Relaxed crystal structures

Ba3YInSb4 (P63/mmc), relaxed in r2SCAN:
{"group": "P6_3/mmc", "cell": {"a": 9.529, "c": 8.593}, "sites": [["Ba", "6g", 0.5, 0, 0], ["Y", "2a", 0, 0, 0], ["In", "2c", "1/3", "2/3", 0.25], ["Sb", "2d", "1/3", "2/3", 0.75], ["Sb", "6h", 0.148, 0.296, 0.25]]}

Ba3YInSb4 (P-43n), relaxed in r2SCAN:
{"group": "P-43n", "cell": {"a": 14.012}, "sites": [["Ba", "24i", 0.1366, 0.1016, 0.357], ["Y", "8e", 0.3627, 0.3627, 0.3627], ["In", "2a", 0, 0, 0], ["In", "6c", 0.25, 0.5, 0], ["Sb", "8e", 0.1127, 0.1127, 0.1127], ["Sb", "24i", 0.1362, 0.356, 0.3849]]}

Ba3YInSb4 (P-1), relaxed in r2SCAN:
{"group": "P-1", "cell": {"a": 10.061, "b": 9.977, "c": 8.667, "alpha": 94.6, "beta": 53.37, "gamma": 94.79}, "sites": [["Ba", "2i", 0.3039, 0.8438, 0.7103], ["Ba", "2i", 0.2678, 0.1036, 0.2788], ["Ba", "2i", 0.2399, 0.4048, 0.728], ["Y", "2i", 0.7079, 0.403, 0.7731], ["In", "2i", 0.1265, 0.1453, 0.0207], ["Sb", "2i", -0.0022, 0.8903, 0.2127], ["Sb", "2i", 0.4831, 0.1513, 0.7758], ["Sb", "2i", 0.0049, 0.3747, 0.2977], ["Sb", "2i", 0.5013, 0.392, 0.2184]]}

Ba3YInSb4 (C2), relaxed in r2SCAN:
{"group": "C2", "cell": {"a": 15.439, "b": 12.023, "c": 7.85, "beta": 89.32}, "sites": [["Ba", "4c", 0.1142, 0.114, 0.2652], ["Ba", "4c", 0.8738, 0.8515, 0.1915], ["Ba", "2a", 0, 0.4021, 0], ["Ba", "2b", 0, 0.5867, 0.5], ["In", "4c", 0.2982, 0.1075, 0.8428], ["Y", "4c", 0.7097, 0.8481, 0.6663], ["Sb", "4c", 0.1128, 0.1469, 0.7891], ["Sb", "4c", 0.8969, 0.8077, 0.727], ["Sb", "4c", 0.3362, 0.0703, 0.1939], ["Sb", "4c", 0.6538, 0.899, 0.3132]]}

Ba3YInSb4 (P63mc), relaxed in r2SCAN:
{"group": "P6_3mc", "cell": {"a": 9.539, "c": 8.395}, "sites": [["Ba", "6c", 0.5206, 0.4794, 0.52], ["Y", "2a", 0, 0, 0.0341], ["In", "2b", "1/3", "2/3", 0.3576], ["Sb", "2b", "1/3", "2/3", 0.7029], ["Sb", "6c", 0.1503, 0.8497, 0.2892]]}

Ba3YInSb4 (P21/c), relaxed in r2SCAN:
{"group": "P2_1/c", "cell": {"a": 9.893, "b": 7.987, "c": 19.182, "beta": 104.98}, "sites": [["Ba", "2c", 0, 0.5, 0], ["Ba", "2d", 0.5, 0.5, 0], ["Ba", "4e", 0.8955, 0.2018, 0.7967], ["Ba", "4e", 0.3993, 0.1992, 0.7932], ["In", "4e", 0.2908, 0.1264, 0.0818], ["Y", "4e", 0.7886, 0.1234, 0.0775], ["Sb", "4e", 0.2157, 0.2451, 0.9318], ["Sb", "4e", 0.7122, 0.2357, 0.9249], ["Sb", "4e", 0.0835, 0.2402, 0.1605], ["Sb", "4e", 0.5758, 0.2417, 0.1588]]}

Ba3YInSb4 (P21/m), relaxed in r2SCAN:
{"group": "P2_1/m", "cell": {"a": 8.775, "b": 4.815, "c": 16.056, "beta": 87.87}, "sites": [["Ba", "2e", 0.4027, 0.75, 0.1069], ["Ba", "2e", -0.024, 0.25, 0.3812], ["Ba", "2e", 0.3928, 0.75, 0.39], ["Y", "2e", 0.9257, 0.25, 0.1066], ["In", "2e", 0.7532, 0.75, 0.2827], ["Sb", "2e", 0.5963, 0.25, 0.2332], ["Sb", "2e", 0.0615, 0.75, 0.226], ["Sb", "2e", 0.7809, 0.75, 1.0097], ["Sb", "2e", 0.7453, 0.75, 0.4724]]}

Ba3YInSb4 (Pnma), relaxed in r2SCAN:
{"group": "Pnma", "cell": {"a": 17.833, "b": 4.767, "c": 16.22}, "sites": [["Ba", "4c", 0.7237, 0.75, 0.0882], ["Ba", "4c", 0.9916, 0.25, 0.3846], ["Ba", "4c", 0.682, 0.75, 0.3725], ["Y", "4c", 0.9575, 0.25, 0.1076], ["In", "4c", 0.8689, 0.75, 0.2866], ["Sb", "4c", 0.794, 0.25, 0.2257], ["Sb", "4c", 0.0183, 0.75, 0.2296], ["Sb", "4c", 0.8968, 0.75, -0.0012], ["Sb", "4c", 0.866, 0.75, 0.4663]]}

Ba3YInSb4 (C2/m), relaxed in r2SCAN:
{"group": "C2/m", "cell": {"a": 21.59, "b": 4.87, "c": 12.726, "beta": 86.55}, "sites": [["Ba", "2a", 0, 0, 0], ["Ba", "2d", 0, 0.5, 0.5], ["Ba", "4i", 0.7966, 0, -0.0706], ["Ba", "4i", 0.8747, 0, 0.2595], ["Y", "4i", 0.8038, 0, 0.5972], ["In", "4i", 0.9059, 0.5, 0.8119], ["Sb", "4i", 0.956, 0, 0.7116], ["Sb", "4i", 0.7792, 0.5, 0.7548], ["Sb", "4i", 0.8393, 0.5, 0.4482], ["Sb", "4i", 0.8852, 0.5, 0.0441]]}

Ba3YInSb4 (Pnma), relaxed in r2SCAN:
{"group": "Pnma", "cell": {"a": 14.754, "b": 4.797, "c": 19.178}, "sites": [["Ba", "4c", 0.3986, 0.25, 0.9671], ["Ba", "4c", 0.2572, 0.25, 0.1446], ["Ba", "4c", -0.0165, 0.25, 0.7622], ["Y", "4c", 0.0996, 0.25, 0.9537], ["In", "4c", 0.3033, 0.75, 0.8537], ["Sb", "4c", 0.2306, 0.25, 0.7891], ["Sb", "4c", 0.234, 0.75, -0.0022], ["Sb", "4c", -0.0202, 0.75, 0.8976], ["Sb", "4c", 0.5032, 0.75, 0.8661]]}

Ba3YInSb4 (Pnma), relaxed in r2SCAN:
{"group": "Pnma", "cell": {"a": 17.652, "b": 4.82, "c": 16.075}, "sites": [["Ba", "4c", 0.9519, 0.75, 0.1142], ["Ba", "4c", 0.2401, 0.25, 0.3811], ["Ba", "4c", 0.9412, 0.75, 0.3949], ["Y", "4c", 0.197, 0.25, 0.1133], ["In", "4c", 0.1251, 0.75, 0.2931], ["Sb", "4c", 0.0477, 0.25, 0.2393], ["Sb", "4c", 0.2752, 0.75, 0.2228], ["Sb", "4c", 0.1229, 0.75, 0.0198], ["Sb", "4c", 0.1349, 0.75, 0.4793]]}

Ba3YInSb4 (P212121), relaxed in r2SCAN:
{"group": "P2_12_12_1", "cell": {"a": 8.252, "b": 13.18, "c": 12.924}, "sites": [["Ba", "4a", 0.4306, 0.0817, 0.1195], ["Ba", "4a", 0.4261, 0.4258, 0.1083], ["Ba", "4a", 0.4177, 0.2592, 0.4938], ["In", "4a", 0.9512, 0.1215, 0.2117], ["Y", "4a", 0.9403, 0.372, 0.2086], ["Sb", "4a", 0.1821, 0.0654, 0.3768], ["Sb", "4a", 0.1831, 0.4396, 0.3707], ["Sb", "4a", 0.1195, 0.2424, 0.0581], ["Sb", "4a", 0.6714, 0.2395, 0.2853]]}

Ba3YInSb4 (P21/c), no spin, relaxed in r2SCAN:
{"group": "P2_1/n", "cell": {"a": 12.889, "b": 8.21, "c": 13.293, "beta": 90.4}, "sites": [["Ba", "4e", 0.8699, 0.418, 0.0718], ["Ba", "4e", 0.8594, 0.4302, 0.4211], ["Ba", "4e", 0.2444, 0.4152, 0.2525], ["In", "4e", 0.9553, 0.9471, 0.1239], ["Y", "4e", 0.9554, 0.9365, 0.3689], ["Sb", "4e", 0.1207, 0.1741, 0.0626], ["Sb", "4e", 0.1224, 0.182, 0.4344], ["Sb", "4e", 0.8046, 0.123, 0.244], ["Sb", "4e", 0.0329, 0.6664, 0.2379]]}

Ba3YInSb4 (Pna21), relaxed in r2SCAN:
{"group": "Pna2_1", "cell": {"a": 8.255, "b": 12.963, "c": 13.156}, "sites": [["Ba", "4a", 0.4276, 0.8593, 0.0817], ["Ba", "4a", 0.4311, 0.8672, 0.4247], ["Ba", "4a", 0.4156, 0.2434, 0.2494], ["In", "4a", 0.9434, 0.9587, 0.1246], ["Y", "4a", 0.9448, 0.9643, 0.3756], ["Sb", "4a", 0.1722, 0.1259, 0.0675], ["Sb", "4a", 0.1897, 0.1242, 0.442], ["Sb", "4a", 0.1171, 0.8102, 0.2489], ["Sb", "4a", 0.6677, 0.0336, 0.2445]]}

Ba3In2Sb4 (Pnma), no spin, relaxed in r2SCAN:
{"group": "Pnma", "cell": {"a": 8.077, "b": 13.126, "c": 12.783}, "sites": [["Ba", "4c", 0.0802, 0.25, 0.2465], ["Ba", "8d", 0.0795, 0.0785, 0.6357], ["In", "8d", 0.0608, 0.125, 0.9579], ["Sb", "4c", 0.3351, 0.25, 0.0305], ["Sb", "4c", 0.3902, 0.25, 0.6921], ["Sb", "8d", 0.1814, 0.5656, 0.881]]}

Ba3In2Sb4 (Pnma), no spin, relaxed in r2SCAN:
{"group": "Pnma", "cell": {"a": 17.695, "b": 4.713, "c": 16.294}, "sites": [["Ba", "4c", 0.7111, 0.75, 0.1041], ["Ba", "4c", 0.9847, 0.25, 0.3852], ["Ba", "4c", 0.6774, 0.75, 0.3917], ["In", "4c", 0.9837, 0.25, 0.1015], ["In", "4c", 0.861, 0.75, 0.2883], ["Sb", "4c", 0.7711, 0.25, 0.2511], ["Sb", "4c", 0.0174, 0.75, 0.2304], ["Sb", "4c", 0.8981, 0.75, 0.0256], ["Sb", "4c", 0.8661, 0.75, 0.4717]]}

Ba3YInSb4 (Pnma), relaxed in HSE06:
{"group": "Pnma", "cell": {"a": 17.844, "b": 4.749, "c": 16.174}, "sites": [["Ba", "4c", 0.725, 0.75, 0.086], ["Ba", "4c", 0.9918, 0.25, 0.3844], ["Ba", "4c", 0.6812, 0.75, 0.3718], ["Y", "4c", 0.9568, 0.25, 0.1076], ["In", "4c", 0.8682, 0.75, 0.2858], ["Sb", "4c", 0.7934, 0.25, 0.2247], ["Sb", "4c", 0.0172, 0.75, 0.229], ["Sb", "4c", 0.8972, 0.75, -0.0021], ["Sb", "4c", 0.8665, 0.75, 0.4653]]}

Ba3YInSb4 (P212121), relaxed in HSE06:
{"group": "P2_12_12_1", "cell": {"a": 8.243, "b": 13.161, "c": 12.879}, "sites": [["Ba", "4a", 0.4312, 0.0825, 0.1194], ["Ba", "4a", 0.4255, 0.4256, 0.1082], ["Ba", "4a", 0.4185, 0.2593, 0.4941], ["In", "4a", 0.9518, 0.1213, 0.2113], ["Y", "4a", 0.9394, 0.3721, 0.2077], ["Sb", "4a", 0.1829, 0.0661, 0.3766], ["Sb", "4a", 0.183, 0.4389, 0.3699], ["Sb", "4a", 0.1196, 0.2421, 0.0574], ["Sb", "4a", 0.6725, 0.239, 0.2852]]}

Ba3YInSb4 (Pnnm), relaxed in r2SCAN:
{"group": "Pnnm", "cell": {"a": 12.613, "b": 23.563, "c": 4.657}, "sites": [["Ba", "2a", 0, 0, 0], ["Ba", "2c", 0, 0.5, 0], ["Ba", "4g", 0.0692, 0.2145, 0], ["Ba", "4g", 0.2402, 0.8692, 0], ["Y", "4g", 0.4014, 0.1516, 0], ["In", "4g", 0.303, 0.599, 0], ["Sb", "4g", 0.0639, 0.3615, 0], ["Sb", "4g", 0.2186, 0.7152, 0], ["Sb", "4g", 0.282, 0.0366, 0], ["Sb", "4g", 0.4724, 0.3875, 0]]}

Ba3YInSb4 (Pnnm), relaxed in HSE06:
{"group": "Pnnm", "cell": {"a": 12.582, "b": 23.514, "c": 4.648}, "sites": [["Ba", "2a", 0, 0, 0], ["Ba", "2c", 0, 0.5, 0], ["Ba", "4g", 0.0697, 0.2143, 0], ["Ba", "4g", 0.2405, 0.8693, 0], ["Y", "4g", 0.4015, 0.1515, 0], ["In", "4g", 0.3025, 0.5989, 0], ["Sb", "4g", 0.0639, 0.3614, 0], ["Sb", "4g", 0.2182, 0.7151, 0], ["Sb", "4g", 0.2819, 0.0365, 0], ["Sb", "4g", 0.4727, 0.3874, 0]]}
